Relaxed structures from a DFT study of these cases:
- tetrakis(ethylmethylamido)hafnium adsorbed on a full inhibitor layer of butylphosphonic acid (bound by BuPO3H2 + OH* → PC4H10O3* + H2O; 3.3 per nm²) on amorphous HfO2 with 6.7 OH per nm²
- the reaction [C4H10O3P]H* + Hf(NEtMe)4 → [C4H10O3P]Hf(NEtMe)3* + HNEtMe (Hf(NEtMe)4 = tetrakis(ethylmethylamido)hafnium) at a full inhibitor layer of butylphosphonic acid (bound by BuPO3H2 + OH* → PC4H10O3* + H2O; 3.3 per nm²) on amorphous HfO2 with 6.7 OH per nm²
- the reaction Hf(NEtMe)4 → HfC12H32N4(H)* (in which the surface's O-H bond parts, with what it took from the surface in brackets; Hf(NEtMe)4 = tetrakis(ethylmethylamido)hafnium) at a full inhibitor layer of butylphosphonic acid (bound by BuPO3H2 + OH* → PC4H10O3* + H2O; 3.3 per nm²) on amorphous HfO2 with 6.7 OH per nm²
- the reaction O-H* + Hf(NEtMe)4 → O-Hf(NEtMe)3* + HNEtMe (Hf(NEtMe)4 = tetrakis(ethylmethylamido)hafnium) at a full inhibitor layer of butylphosphonic acid (bound by BuPO3H2 + OH* → PC4H10O3* + H2O; 3.3 per nm²) on amorphous HfO2 with 6.7 OH per nm²
- tetrakis(ethylmethylamido)hafnium adsorbed on a full inhibitor layer of butylphosphonic acid (bound by BuPO3H2 + OH* → PC4H10O3* + H2O; 3.3 per nm²), less one molecule per cell, on amorphous HfO2 with 6.7 OH per nm²
- the reaction Hf(NEtMe)4 → HfC12H32N4(H)* (in which the surface's O-H bond parts, with what it took from the surface in brackets; Hf(NEtMe)4 = tetrakis(ethylmethylamido)hafnium) at a full inhibitor layer of butylphosphonic acid (bound by BuPO3H2 + OH* → PC4H10O3* + H2O; 3.3 per nm²), less one molecule per cell, on amorphous HfO2 with 6.7 OH per nm²
- the reaction O-H* + Hf(NEtMe)4 → O-Hf(NEtMe)3* + HNEtMe (Hf(NEtMe)4 = tetrakis(ethylmethylamido)hafnium) at a full inhibitor layer of butylphosphonic acid (bound by BuPO3H2 + OH* → PC4H10O3* + H2O; 3.3 per nm²), less one molecule per cell, on amorphous HfO2 with 6.7 OH per nm²
- the reaction [C4H9O3P]H* + Hf(NEtMe)4 → [C4H9O3P]Hf(NEtMe)3* + HNEtMe (Hf(NEtMe)4 = tetrakis(ethylmethylamido)hafnium) at a full inhibitor layer of butylphosphonic acid (bound by BuPO3H2 + OH* → PC4H10O3* + H2O; 3.3 per nm²), less one molecule per cell, on amorphous HfO2 with 6.7 OH per nm²

They can include metastable forms and reference structures, such as a clean host or a free molecule. Learned potentials proposed many of the starting structures, and made any amorphous part.

A slab (C24H73Hf29N4O69P3), relaxed in r2SCAN+rVV10 with the first 49 atoms held:
202
Lattice="11.0452 0 0 -0.3012 10.8186 0 0 0 35" pbc="T T F"
H 3.936 6.808 6
O 4.147 7.473 6.655
H 0.503 1.544 7.021
H 2.618 3.776 7.005
O 1.034 0.885 7.479
O 1.971 3.436 7.627
H 6.892 8.544 7.691
O 1.544 9.102 7.869
O 9.528 8.735 8.066
Hf 3.057 7.979 8.209
H 4.377 10.627 8.22
O 2.018 6.307 8.3
O 4.565 9.685 8.311
O 6.901 8.257 8.61
Hf -0.088 9.996 8.559
O 10.165 4.413 8.75
Hf 2.333 1.742 8.914
O 4.261 1.958 8.916
Hf 1.026 4.792 8.981
H 6.879 6.044 8.958
O 9.872 0.572 9.287
O 6.962 5.309 9.578
O 7.571 2.533 9.751
Hf 8.725 8.243 9.782
O 1.72 0.124 9.932
Hf 5.617 9.168 10.042
O 1.548 3.061 10.13
Hf 8.717 4.309 10.109
O 3.958 7.954 10.117
Hf 5.618 2.347 10.356
O 9.403 6.454 10.389
O 10.53 9.066 10.431
O 5.564 0.263 10.567
Hf 8.797 1.012 10.78
O 7.66 9.826 10.836
O 0.983 5.385 10.872
O 5.046 4.194 10.951
O 6.887 7.56 10.973
O 9.74 2.813 11.216
Hf 6.206 5.764 11.69
O 1.466 8.172 11.661
Hf 0.733 10.249 11.7
Hf -0.152 6.857 11.828
Hf 0.517 3.438 11.92
O 7.726 4.499 11.956
O 4.279 2.079 12.061
O 6.846 1.814 12.203
Hf 3.387 7.977 12.179
O 5.192 9.052 12.168
O 9.949 0.148 12.252
O 0.977 1.454 12.286
O 4.208 6.097 12.37
O 10.354 5.03 12.64
O 2.818 10.151 12.571
Hf 5.145 0.298 12.677
Hf 7.383 8.673 12.749
Hf 4.016 4.011 12.755
O 9.399 8.084 12.772
O 2.135 3.751 13.177
O 6.769 6.857 13.43
O 6.697 10.445 13.486
Hf 7.447 3.1 13.638
O 0.442 9.869 13.684
Hf 10.808 1.058 13.927
O 0.386 6.868 13.929
O 5.61 4.056 13.968
O 8.865 1.75 14.202
O -0.021 3.119 14.182
O 3.097 8.041 14.243
O 8.235 4.852 14.493
O 4.411 0.195 14.591
Hf 10.223 5.076 14.676
Hf 10.174 8.542 14.709
Hf 2.226 10.091 14.736
O 7.945 8.74 14.865
O 1.625 1.129 14.952
O 3.265 5.083 15.025
H 4.794 6.999 14.984
Hf 7.933 0.141 15.119
O 6.57 1.783 15.127
Hf 1.851 3.294 15.24
Hf 7.453 6.637 15.395
Hf 1.946 6.79 15.39
O 9.671 10.519 15.361
O 5.345 6.582 15.662
O 9.508 6.824 15.679
O 3.747 2.708 15.784
O 0.896 5.065 15.78
O 0.961 8.613 15.788
Hf 4.952 4.471 16.055
Hf 5.008 1.164 16.317
H 10.045 0.807 16.62
O 9.589 3.944 16.563
O 6.913 5.005 16.589
O 6.277 10.484 16.63
H 7.593 4.319 16.678
O 2.973 10.433 16.78
H 6.243 9.563 16.932
O 0.737 2.708 16.998
O 9.561 1.488 17.159
O 5.774 2.857 17.31
O 2.585 6.915 17.323
P 10.312 2.885 17.364
O 7.241 7.511 17.585
H 9.321 7.761 17.615
H 6.271 7.404 17.686
H 10.256 9.957 17.674
O 4.23 5.112 17.867
H 10.277 5.825 17.978
H 0.573 8.067 18.035
H 8.524 9.927 18.071
H 5.441 2.907 18.213
P 3.674 6.474 18.315
P 3.055 10.68 18.314
O 4.498 0.88 18.385
O 4.734 7.564 18.439
C 9.515 9.612 18.398
N 9.572 8.157 18.522
H 1.032 0.01 18.61
H 1.803 1.583 18.705
H 7.194 4.588 18.71
H 0.812 5.719 18.699
C -0.164 6.179 18.816
C -0.107 7.686 18.802
H 4.028 8.661 18.795
H 6.508 10.024 18.886
C 1.88 0.546 19.04
C 10.14 3.191 19.131
O 3.303 9.399 19.116
H 9.465 4.039 19.237
H 9.72 10.069 19.364
H 0.074 3.53 19.483
H 2.195 4.275 19.517
H 5.755 4.161 19.62
H 8.612 1.795 19.715
C 6.81 4.46 19.719
H 10.231 1.152 19.847
H 10.433 5.842 19.752
Hf 7.766 7.446 19.821
H 0.197 8.092 19.768
C 9.635 2.052 20.007
C 2.965 6.249 19.956
H 2.067 6.866 20.017
C 6.359 10.152 19.956
H 5.298 10.349 20.101
H 7.34 3.624 20.195
H 7.207 0.24 20.256
C 2.679 4.802 20.348
H 3.633 4.286 20.501
N 6.921 5.691 20.462
C 1.884 0.428 20.569
H 3.684 6.701 20.643
N 6.809 8.995 20.701
H 1.633 10.191 20.847
H 0.927 0.805 20.947
H 3.029 2.218 20.884
H 3.979 0.762 20.97
H 9.678 9.379 21.242
C 3.014 1.19 21.255
H 0.857 5.18 21.406
N 9.119 7.377 21.427
C 9.688 2.451 21.478
H 9.247 3.446 21.59
C 1.817 4.692 21.6
H 5.143 5.748 21.587
C 6.223 5.616 21.746
H 0.789 8.041 21.741
H 10.736 2.561 21.777
H 1.591 3.638 21.784
H 4.358 9.608 21.843
H 8.845 5.375 21.906
H 5.945 3.468 22.04
C 9.722 8.58 21.988
C 6.471 9.124 22.112
H 7.911 1.441 22.179
H 4.677 7.909 22.18
H 9.37 0.458 22.277
C 9.321 6.258 22.321
C 8.981 1.472 22.398
H 6.547 6.455 22.367
C 4.987 8.927 22.419
C 6.392 4.325 22.548
H 10.379 6.018 22.488
C 0.115 8.455 22.497
H 6.776 10.119 22.469
H 2.657 6.354 22.735
H 7.055 8.399 22.683
C 2.875 1.178 22.77
H 7.437 4.09 22.752
C 2.453 5.287 22.85
H 9.118 8.943 22.84
H 0.489 9.441 22.781
H 1.92 1.612 23.083
H 3.398 4.789 23.079
H 2.915 0.157 23.159
H 3.673 1.747 23.25
H 8.886 6.442 23.322
H 9.097 1.752 23.447
H 0.177 7.816 23.378
H 5.885 4.438 23.509
H 4.791 9.104 23.48
H 1.796 5.171 23.714

A slab (C21H64Hf29N3O69P3), relaxed in r2SCAN+rVV10 with the first 49 atoms held:
189
Lattice="11.0452 0 0 -0.3012 10.8186 0 0 0 35" pbc="T T F"
H 3.936 6.808 6
O 4.147 7.473 6.655
H 0.503 1.544 7.021
H 2.618 3.776 7.005
O 1.034 0.885 7.479
O 1.971 3.436 7.627
H 6.892 8.544 7.691
O 1.544 9.102 7.869
O 9.528 8.735 8.066
Hf 3.057 7.979 8.209
H 4.377 10.627 8.22
O 2.018 6.307 8.3
O 4.565 9.685 8.311
O 6.901 8.257 8.61
Hf -0.088 9.996 8.559
O 10.165 4.413 8.75
Hf 2.333 1.742 8.914
O 4.261 1.958 8.916
Hf 1.026 4.792 8.981
H 6.879 6.044 8.958
O 9.872 0.572 9.287
O 6.962 5.309 9.578
O 7.571 2.533 9.751
Hf 8.725 8.243 9.782
O 1.72 0.124 9.932
Hf 5.617 9.168 10.042
O 1.548 3.061 10.13
Hf 8.717 4.309 10.109
O 3.958 7.954 10.117
Hf 5.618 2.347 10.356
O 9.403 6.454 10.389
O 10.53 9.066 10.431
O 5.564 0.263 10.567
Hf 8.797 1.012 10.78
O 7.66 9.826 10.836
O 0.983 5.385 10.872
O 5.046 4.194 10.951
O 6.887 7.56 10.973
O 9.74 2.813 11.216
Hf 6.206 5.764 11.69
O 1.466 8.172 11.661
Hf 0.733 10.249 11.7
Hf -0.152 6.857 11.828
Hf 0.517 3.438 11.92
O 7.726 4.499 11.956
O 4.279 2.079 12.061
O 6.846 1.814 12.203
Hf 3.387 7.977 12.179
O 5.192 9.052 12.168
O 9.94 0.154 12.263
O 0.977 1.449 12.289
O 4.216 6.098 12.377
O 2.819 10.147 12.573
Hf 5.164 0.304 12.676
O 10.349 5.031 12.657
Hf 7.401 8.693 12.737
Hf 4.019 4.009 12.755
O 9.408 8.088 12.768
O 2.138 3.749 13.156
O 6.778 6.863 13.416
O 6.705 10.454 13.49
Hf 7.456 3.093 13.644
O 0.439 9.866 13.685
Hf 10.819 1.056 13.944
O 0.389 6.876 13.934
O 5.618 4.052 13.966
O 8.878 1.757 14.223
O -0.003 3.114 14.19
O 3.103 8.023 14.235
O 8.198 4.824 14.55
O 4.433 0.206 14.582
Hf 10.212 5.072 14.698
Hf 10.178 8.546 14.731
Hf 2.245 10.088 14.707
O 7.959 8.752 14.833
H 4.732 6.887 14.88
O 1.648 1.115 14.959
O 3.268 5.034 15.014
Hf 7.948 0.147 15.13
O 6.573 1.799 15.132
Hf 1.879 3.302 15.228
Hf 7.438 6.66 15.35
Hf 1.934 6.807 15.394
O 9.68 10.531 15.39
O 5.286 6.519 15.585
O 9.474 6.813 15.637
O 3.777 2.675 15.768
O 0.904 5.079 15.772
O 0.979 8.611 15.792
Hf 4.968 4.43 16.034
Hf 5.034 1.139 16.328
O 9.624 3.949 16.582
H 10.11 0.82 16.742
O 6.879 5.155 16.747
O 3.085 10.303 16.717
O 6.329 10.53 16.675
H 7.553 4.473 16.888
O 0.805 2.744 16.983
H 5.848 7.609 17.017
H 6.399 9.588 16.967
O 6.762 7.871 17.234
O 9.659 1.514 17.284
O 5.797 2.844 17.345
O 2.641 6.943 17.327
H 8.807 8.887 17.291
P 10.391 2.931 17.389
O 4.07 4.922 17.823
H 10.384 8.428 17.942
H 5.414 2.929 18.226
C 9.414 8.881 18.196
H 0.672 10.432 18.222
P 2.991 10.594 18.235
O 4.353 0.862 18.399
H 1.505 1.28 18.434
P 3.523 6.246 18.364
H 9.605 9.934 18.469
C 1.668 0.256 18.774
O 4.669 7.187 18.773
H 3.964 8.68 18.911
C 10.346 3.329 19.147
O 3.229 9.327 19.09
H 7.414 10.506 19.11
H 9.935 4.339 19.24
H 6.753 4.724 19.207
N 8.709 8.197 19.248
H 1.601 5.432 19.448
Hf 6.732 7.647 19.393
H 0.351 3.386 19.455
H 9.879 1.325 19.814
C 2.543 5.861 19.807
H 0.324 7.759 19.79
H 6.441 0.599 19.913
H 8.526 2.416 19.882
C 6.847 10.585 20.037
C 9.604 2.353 20.061
H 3.456 3.969 20.242
C 1.476 0.102 20.287
C 6.892 4.763 20.294
H 2.298 6.81 20.29
N 6.137 9.351 20.35
H 0.432 0.323 20.528
H 7.857 4.293 20.514
H 10.452 6.423 20.491
C 9.408 8.317 20.517
C 10.681 7.487 20.594
H 1.337 9.877 20.567
H 6.11 4.126 20.744
H 9.659 9.375 20.702
H 7.85 0.036 20.838
H 3.425 0.843 20.844
C 3.244 4.903 20.772
N 6.829 6.13 20.768
H 2.161 2.048 20.89
C 2.378 1 21.125
H 4.214 5.323 21.06
H 8.738 8.021 21.333
H 3.455 8.615 21.277
C 9.932 2.651 21.52
H 0.151 7.641 21.546
H 4.887 10.519 21.549
C 5.388 9.539 21.586
H -0.042 2.484 21.674
H 9.77 3.716 21.711
H 1.403 4.325 21.725
H 4.722 7.47 21.708
C 4.344 8.477 21.89
C 2.418 4.612 22.025
C 6.881 6.248 22.214
H 9.344 0.755 22.398
H 8.063 1.965 22.385
H 9.028 5.976 22.427
H 6.098 9.611 22.431
C 9.139 1.822 22.518
H 2.844 3.74 22.532
H 1.962 6.678 22.543
H 6.842 7.31 22.476
C 2.206 0.743 22.615
H 5.978 5.792 22.662
H 8.08 4.532 22.812
H 1.173 0.914 22.931
C 8.102 5.62 22.883
H 4.048 8.534 22.939
H 2.155 10.525 22.856
C 2.354 5.772 23.008
H 2.85 1.388 23.215
H 3.349 6.006 23.393
H 9.389 2.095 23.545
H 1.712 5.534 23.858
H 8.12 5.878 23.944

A slab (C12H41Hf28O69P3), relaxed in r2SCAN+rVV10 with the first 49 atoms held:
153
Lattice="11.0452 0 0 -0.3012 10.8186 0 0 0 32.5" pbc="T T F"
H 3.936 6.808 6
O 4.147 7.473 6.655
H 0.503 1.544 7.021
H 2.618 3.776 7.005
O 1.034 0.885 7.479
O 1.971 3.436 7.627
H 6.892 8.544 7.691
O 1.544 9.102 7.869
O 9.528 8.735 8.066
Hf 3.057 7.979 8.209
H 4.377 10.627 8.22
O 2.018 6.307 8.3
O 4.565 9.685 8.312
O 6.901 8.257 8.61
Hf -0.088 9.996 8.559
O 10.165 4.413 8.75
Hf 2.333 1.742 8.914
O 4.261 1.958 8.916
Hf 1.026 4.792 8.981
H 6.879 6.044 8.958
O 9.872 0.572 9.287
O 6.962 5.309 9.578
O 7.571 2.533 9.751
Hf 8.725 8.243 9.782
O 1.72 0.124 9.932
Hf 5.617 9.168 10.042
O 1.548 3.061 10.13
Hf 8.717 4.309 10.109
O 3.958 7.954 10.117
Hf 5.618 2.347 10.356
O 9.403 6.454 10.389
O 10.53 9.066 10.431
O 5.564 0.263 10.567
Hf 8.797 1.012 10.78
O 7.66 9.826 10.836
O 0.983 5.385 10.872
O 5.046 4.194 10.951
O 6.887 7.56 10.973
O 9.74 2.813 11.216
Hf 6.206 5.764 11.69
O 1.466 8.172 11.661
Hf 0.733 10.249 11.7
Hf -0.152 6.857 11.828
Hf 0.517 3.438 11.92
O 7.726 4.499 11.956
O 4.279 2.079 12.061
O 6.846 1.814 12.203
Hf 3.387 7.977 12.179
O 5.192 9.052 12.168
O 9.941 0.157 12.267
O 0.983 1.45 12.305
O 4.208 6.098 12.369
O 2.815 10.145 12.573
Hf 5.157 0.304 12.67
O 10.355 5.028 12.651
Hf 7.396 8.699 12.734
Hf 4.022 4.008 12.759
O 9.4 8.088 12.773
O 2.138 3.771 13.169
O 6.762 6.869 13.396
O 6.695 10.455 13.495
Hf 7.451 3.089 13.644
O 0.437 9.876 13.693
O 0.377 6.881 13.936
Hf 10.822 1.052 13.959
O 5.629 4.086 13.959
O 8.879 1.75 14.232
O 0.007 3.113 14.188
O 3.096 8.038 14.237
O 8.21 4.847 14.503
O 4.409 0.249 14.562
Hf 10.218 5.075 14.69
Hf 10.173 8.548 14.736
Hf 2.253 10.08 14.717
O 7.938 8.744 14.843
O 1.639 1.113 15.015
O 3.263 5.095 15.035
H 4.757 6.997 14.97
Hf 7.935 0.146 15.136
O 6.575 1.806 15.126
Hf 1.871 3.317 15.242
Hf 7.434 6.632 15.302
Hf 1.934 6.81 15.401
O 9.661 10.529 15.419
O 5.331 6.583 15.633
O 3.786 2.727 15.698
O 9.472 6.82 15.667
O 0.894 5.086 15.778
O 0.96 8.621 15.797
Hf 4.961 4.486 16.046
Hf 4.998 1.176 16.305
O 9.62 3.863 16.474
O 6.91 5.131 16.691
O 3.236 10.153 16.693
O 6.33 10.599 16.718
H 10.124 0.834 16.811
H 7.573 4.432 16.787
O 0.836 2.805 17.064
H 6.33 9.701 17.086
O 5.764 2.878 17.323
O 2.597 6.959 17.329
O 6.98 7.81 17.344
O 9.741 1.502 17.43
P 10.4 2.957 17.402
O 4.129 5.01 17.838
H 6.137 7.488 17.773
H 1.329 0.762 17.855
H 7.666 7.712 18.014
H 5.391 2.955 18.209
H 0.839 9.858 18.184
P 3.062 10.521 18.199
O 4.189 0.991 18.291
P 3.558 6.34 18.355
C 1.332 10.774 18.529
H 8.039 3.783 18.635
O 4.677 7.327 18.696
H 4.112 8.556 18.913
H 10.504 4.596 19.04
C 10.148 3.559 19.067
O 3.583 9.457 19.17
C 8.674 3.509 19.482
H 2.013 5.012 19.494
H 1.004 7.321 19.508
H 8.401 2.48 19.733
H 1.863 2.349 19.793
H 10.786 3.012 19.764
C 2.587 5.895 19.799
C 1.266 0.29 19.976
H 0.18 0.433 20.017
H 6.293 4.815 20.037
C 1.649 6.977 20.326
H 8.685 5.451 20.397
C 1.96 1.536 20.521
H 3.035 1.351 20.606
C 8.338 4.439 20.641
H 3.287 5.563 20.573
H 2.226 7.849 20.645
H 1.189 10.253 20.62
C 6.84 4.467 20.919
H 6.47 3.47 21.17
H 0.244 5.579 21.161
H 10.187 7.853 21.155
H 8.889 4.136 21.539
C 0.786 6.477 21.479
H 6.596 5.134 21.748
H 0.33 2.166 21.817
C 1.403 1.961 21.873
C -0.202 7.527 21.968
H 1.895 2.862 22.244
H 1.432 6.161 22.306
H 0.316 8.413 22.342
H 1.542 1.175 22.619
H 10.212 7.144 22.772

A slab (C24H73Hf29N4O69P3), relaxed in r2SCAN+rVV10 with the first 49 atoms held:
202
Lattice="11.0452 0 0 -0.3012 10.8186 0 0 0 35" pbc="T T F"
H 3.936 6.808 6
O 4.147 7.473 6.655
H 0.503 1.544 7.021
H 2.618 3.776 7.005
O 1.034 0.885 7.479
O 1.971 3.436 7.627
H 6.892 8.544 7.691
O 1.544 9.102 7.869
O 9.528 8.735 8.066
Hf 3.057 7.979 8.209
H 4.377 10.627 8.22
O 2.018 6.307 8.3
O 4.565 9.685 8.311
O 6.901 8.257 8.61
Hf -0.088 9.996 8.559
O 10.165 4.413 8.75
Hf 2.333 1.742 8.914
O 4.261 1.958 8.916
Hf 1.026 4.792 8.981
H 6.879 6.044 8.958
O 9.872 0.572 9.287
O 6.962 5.309 9.578
O 7.571 2.533 9.751
Hf 8.725 8.243 9.782
O 1.72 0.124 9.932
Hf 5.617 9.168 10.042
O 1.548 3.061 10.13
Hf 8.717 4.309 10.109
O 3.958 7.954 10.117
Hf 5.618 2.347 10.356
O 9.403 6.454 10.389
O 10.53 9.066 10.431
O 5.564 0.263 10.567
Hf 8.797 1.012 10.78
O 7.66 9.826 10.836
O 0.983 5.385 10.872
O 5.046 4.194 10.951
O 6.887 7.56 10.973
O 9.74 2.813 11.216
Hf 6.206 5.764 11.69
O 1.466 8.172 11.661
Hf 0.733 10.249 11.7
Hf -0.152 6.857 11.828
Hf 0.517 3.438 11.92
O 7.726 4.499 11.956
O 4.279 2.079 12.061
O 6.846 1.814 12.203
Hf 3.387 7.977 12.179
O 5.192 9.052 12.168
O 9.938 0.151 12.27
O 0.972 1.449 12.302
O 4.213 6.097 12.382
O 2.817 10.149 12.576
Hf 5.164 0.306 12.675
O 10.364 5.027 12.668
Hf 7.404 8.704 12.729
Hf 4.011 4.007 12.755
O 9.415 8.082 12.751
O 2.13 3.73 13.163
O 6.774 6.88 13.41
O 6.69 10.457 13.499
Hf 7.463 3.094 13.65
O 0.443 9.867 13.69
O 0.394 6.879 13.938
Hf 10.821 1.054 13.957
O 5.612 4.023 13.959
O 8.878 1.743 14.228
O -0.005 3.115 14.233
O 3.093 8.028 14.229
O 8.222 4.796 14.544
O 4.424 0.22 14.584
Hf 10.211 5.08 14.709
Hf 10.177 8.538 14.717
Hf 2.25 10.088 14.707
H 4.716 6.825 14.844
O 7.996 8.78 14.794
O 1.642 1.106 14.994
O 3.258 5.001 15.006
Hf 7.951 0.135 15.138
O 6.58 1.804 15.162
Hf 1.882 3.307 15.247
Hf 7.398 6.703 15.359
Hf 1.945 6.823 15.407
O 9.693 10.528 15.424
O 5.273 6.449 15.538
O 9.46 6.822 15.638
O 3.77 2.648 15.797
O 0.909 5.108 15.81
O 0.97 8.598 15.813
Hf 4.969 4.402 16.023
Hf 5.054 1.111 16.338
H 10.119 0.808 16.683
O 9.623 3.966 16.658
O 6.874 5.113 16.684
O 3.126 10.203 16.717
O 6.337 10.492 16.673
H 7.561 4.441 16.808
H 6.443 9.508 16.892
O 0.822 2.79 17.034
O 6.828 7.922 17.053
H 5.939 7.588 17.239
O 9.699 1.493 17.273
O 2.836 7.042 17.279
O 5.782 2.815 17.394
P 10.396 2.918 17.422
O 4.065 4.908 17.821
H 9.393 8.342 17.989
H 1.42 1.131 18.152
H 5.315 2.888 18.235
H 0.669 10.246 18.157
P 2.971 10.528 18.217
H 9.976 6.711 18.285
O 4.305 0.819 18.406
P 3.451 6.19 18.393
C 1.609 0.175 18.644
H 7.272 7.332 18.63
H 8.395 5.213 18.752
H 1.224 5.603 18.832
C 9.793 7.678 18.759
H 3.855 8.584 19.025
H 10.755 8.079 19.086
C 10.322 3.205 19.199
H 6.702 5.073 19.173
O 4.52 6.999 19.165
O 3.192 9.307 19.156
H 6.028 9.543 19.293
H 10.224 4.282 19.362
C 7.651 5.509 19.492
C 2.106 5.668 19.478
H 8.259 2.682 19.643
H 0.267 2.934 19.574
N 7.527 6.978 19.58
H 6.705 0.382 19.685
H 9.383 1.358 19.75
H 2.337 4.648 19.791
C 8.835 7.591 19.935
C 9.269 2.421 19.98
H 4.683 4.4 20.034
C 6.309 10.205 20.12
C 1.335 0.24 20.153
H 0.264 0.424 20.299
H 8.654 8.591 20.33
H 1.497 7.535 20.385
H 1.878 2.299 20.485
H 7.94 5.118 20.471
H 7.297 9.913 20.48
H 1.242 10.083 20.603
H 3.198 1.19 20.682
C 1.844 6.545 20.697
H 5.34 2.187 20.771
H 9.253 7.008 20.759
C 2.132 1.313 20.89
H 4.376 10.704 20.894
C 4.648 4.206 21.109
Hf 5.806 7.127 21.067
H 6.622 3.321 21.213
H -0.104 5.732 21.154
H 2.788 6.703 21.227
C 5.281 10.187 21.236
H 3.615 3.89 21.328
C 5.586 3.039 21.409
C 9.418 2.636 21.486
H 10.484 2.702 21.726
C 0.848 5.92 21.666
N 4.935 8.85 21.67
H 8.995 3.605 21.772
N 4.947 5.434 21.828
H 1.22 4.933 21.972
H 9.277 0.568 22.111
H 7.727 1.403 22.069
H 5.658 10.77 22.096
H 2.931 9.218 22.216
C 8.784 1.524 22.311
C 1.902 1.289 22.394
H 5.517 2.705 22.447
H 7.531 9.207 22.519
H 0.84 1.36 22.639
N 7.222 7.135 22.568
H 0.227 7.771 22.607
H 8.92 5.863 22.743
C 3.881 8.883 22.658
H 2.275 0.36 22.829
H 7.342 5.055 22.791
H 2.416 2.117 22.889
C 0.623 6.792 22.892
C 7.879 5.956 23.095
H 3.71 7.895 23.089
C 4.615 5.326 23.237
H 8.869 8.293 23.192
C 7.769 8.351 23.158
H 8.863 1.722 23.382
H 3.526 5.238 23.385
H 1.563 6.963 23.422
H 4.122 9.57 23.485
H -0.078 6.341 23.595
H 5.079 4.452 23.712
H 4.965 6.204 23.782
H 7.921 5.956 24.193
H 6.15 8.781 24.515
C 7.232 8.647 24.556
H 7.678 9.559 24.959
H 7.448 7.835 25.253

A slab (C12H41Hf28O69P3), relaxed in r2SCAN+rVV10 with the first 49 atoms held:
153
Lattice="11.0452 0 0 -0.3012 10.8186 0 0 0 32.5" pbc="T T F"
H 3.936 6.808 6
O 4.147 7.473 6.655
H 0.503 1.544 7.021
H 2.618 3.776 7.005
O 1.034 0.885 7.479
O 1.971 3.436 7.627
H 6.892 8.544 7.691
O 1.544 9.102 7.869
O 9.528 8.735 8.066
Hf 3.057 7.979 8.209
H 4.377 10.627 8.22
O 2.018 6.307 8.3
O 4.565 9.685 8.312
O 6.901 8.257 8.61
Hf -0.088 9.996 8.559
O 10.165 4.413 8.75
Hf 2.333 1.742 8.914
O 4.261 1.958 8.916
Hf 1.026 4.792 8.981
H 6.879 6.044 8.958
O 9.872 0.572 9.287
O 6.962 5.309 9.578
O 7.571 2.533 9.751
Hf 8.725 8.243 9.782
O 1.72 0.124 9.932
Hf 5.617 9.168 10.042
O 1.548 3.061 10.13
Hf 8.717 4.309 10.109
O 3.958 7.954 10.117
Hf 5.618 2.347 10.356
O 9.403 6.454 10.389
O 10.53 9.066 10.431
O 5.564 0.263 10.567
Hf 8.797 1.012 10.78
O 7.66 9.826 10.836
O 0.983 5.385 10.872
O 5.046 4.194 10.951
O 6.887 7.56 10.973
O 9.74 2.813 11.216
Hf 6.206 5.764 11.69
O 1.466 8.172 11.661
Hf 0.733 10.249 11.7
Hf -0.152 6.857 11.828
Hf 0.517 3.438 11.92
O 7.726 4.499 11.956
O 4.279 2.079 12.061
O 6.846 1.814 12.203
Hf 3.387 7.977 12.179
O 5.192 9.052 12.168
O 9.946 0.164 12.267
O 0.983 1.453 12.314
O 4.206 6.096 12.372
O 10.349 5.027 12.639
O 2.823 10.146 12.576
Hf 5.154 0.302 12.668
Hf 7.393 8.695 12.73
Hf 4.023 4.007 12.757
O 9.402 8.088 12.771
O 2.14 3.776 13.179
O 6.759 6.862 13.39
O 6.694 10.456 13.482
Hf 7.448 3.089 13.645
O 0.449 9.876 13.693
O 0.387 6.87 13.933
Hf 10.821 1.052 13.984
O 5.62 4.077 13.97
O 8.875 1.756 14.239
O 0.006 3.123 14.199
O 3.097 8.036 14.24
O 8.216 4.844 14.498
O 4.42 0.248 14.571
Hf 10.221 5.086 14.673
Hf 10.168 8.556 14.73
Hf 2.254 10.083 14.717
O 7.917 8.729 14.828
O 1.653 1.123 15.015
H 4.76 6.987 14.96
Hf 7.943 0.131 15.12
O 6.579 1.809 15.14
O 3.257 5.09 15.062
Hf 1.868 3.316 15.25
Hf 7.437 6.631 15.296
Hf 1.935 6.817 15.411
O 9.639 10.504 15.358
O 5.334 6.576 15.624
O 3.785 2.728 15.743
O 9.475 6.824 15.661
O 0.885 5.092 15.796
O 0.962 8.62 15.796
Hf 4.961 4.487 16.061
Hf 5.002 1.176 16.311
O 9.599 3.905 16.484
O 6.909 5.125 16.687
O 3.23 10.166 16.698
H 7.567 4.423 16.789
O 6.373 10.626 16.752
O 0.823 2.813 17.084
H 6.385 9.727 17.117
O 2.615 6.971 17.344
O 7.064 7.809 17.308
O 5.791 2.868 17.354
P 10.51 3.318 17.54
H 6.196 7.532 17.747
H 1.245 0.72 17.815
O 4.165 5.056 17.866
H 7.756 7.666 17.964
O 9.766 2.034 18.155
H 8.807 2.151 18.157
H 5.381 2.956 18.223
H 0.835 9.823 18.178
P 3.02 10.544 18.195
O 4.161 1.004 18.3
P 3.661 6.433 18.332
H 0.164 5.355 18.429
O 4.802 7.432 18.536
C 1.286 10.766 18.509
H 8.657 5.23 18.59
C 10.671 4.508 18.87
H 4.141 8.674 18.863
O 3.521 9.46 19.171
C 9.317 4.957 19.42
H 1.934 2.285 19.643
H 0.254 4.082 19.657
H 2.044 5.452 19.737
H 9.878 6.986 19.847
H 0.076 0.329 19.938
C 1.167 0.287 19.944
H 8.832 4.121 19.937
C 2.84 6.182 19.904
H 7.345 6.773 20.126
H 2.363 7.13 20.175
C 9.418 6.141 20.374
C 1.726 1.614 20.484
H 1.148 10.288 20.615
H 4.298 4.799 20.689
H 3.782 0.955 20.789
C 8.055 6.542 20.926
C 3.773 5.706 21.014
H 0.955 2.102 21.088
H 10.095 5.895 21.199
H 4.544 6.462 21.192
C 2.981 1.454 21.336
H 7.614 5.728 21.507
H 8.123 7.417 21.575
H 3.36 2.425 21.662
H 2.267 4.647 22.121
H 2.766 0.863 22.23
C 3.022 5.42 22.309
H 2.471 6.319 22.609
H 4.489 4.07 23.16
C 3.947 4.978 23.434
H 4.688 5.751 23.653
H 3.396 4.772 24.353
